Relaxed crystal structures

Ta2MnB2 (P4/mbm), relaxed in r2SCAN:
{"group": "P4/mbm", "cell": {"a": 5.821, "c": 3.304}, "sites": [["Ta", "4g", 0.18, 0.68, 0], ["Mn", "2b", 0, 0, 0.5], ["B", "4h", 0.3873, 0.8873, 0.5]]}

FeCoSi2 (P21), relaxed in PBEsol:
{"group": "P2_1", "cell": {"a": 4.403, "b": 4.401, "c": 4.406, "beta": 90.31}, "sites": [["Fe", "2a", 0.1406, 0, 0.3887], ["Co", "2a", 0.3614, 0.2799, 0.8923], ["Si", "2a", 0.1565, 0.8, 0.9059], ["Si", "2a", 0.3422, 0.4836, 0.4111]]}

FeSiB (C2/m), relaxed in r2SCAN:
{"group": "C2/m", "cell": {"a": 7.061, "b": 3.176, "c": 5.625, "beta": 108.1}, "sites": [["Fe", "4i", 0.2298, 0, 0.3133], ["Si", "4i", 0.1142, 0, 0.8685], ["B", "4i", 0.4597, 0, 0.6346]]}

RuSiB (Pnma), no spin, relaxed in r2SCAN:
{"group": "Pnma", "cell": {"a": 5.31, "b": 2.908, "c": 8.375}, "sites": [["Ru", "4c", -0.0361, 0.25, 0.6673], ["Si", "4c", 0.1953, 0.25, 0.068], ["B", "4c", 0.8556, 0.25, 0.1587]]}

TaFeB3 (Cmcm), relaxed in r2SCAN:
{"group": "Cmcm", "cell": {"a": 3.223, "b": 17.946, "c": 3.025}, "sites": [["Ta", "4c", 0, 0.0758, 0.25], ["Fe", "4c", 0, 0.7962, 0.25], ["B", "4c", 0, 0.3721, 0.25], ["B", "4c", 0, 0.4744, 0.25], ["B", "4c", 0, 0.6807, 0.25]]}

VSi2 (P6422), relaxed in PBEsol:
{"group": "P6_422", "cell": {"a": 4.523, "c": 6.319}, "sites": [["V", "3c", 0.5, 0, 0], ["Si", "6i", 0.1632, 0.3264, 0]]}
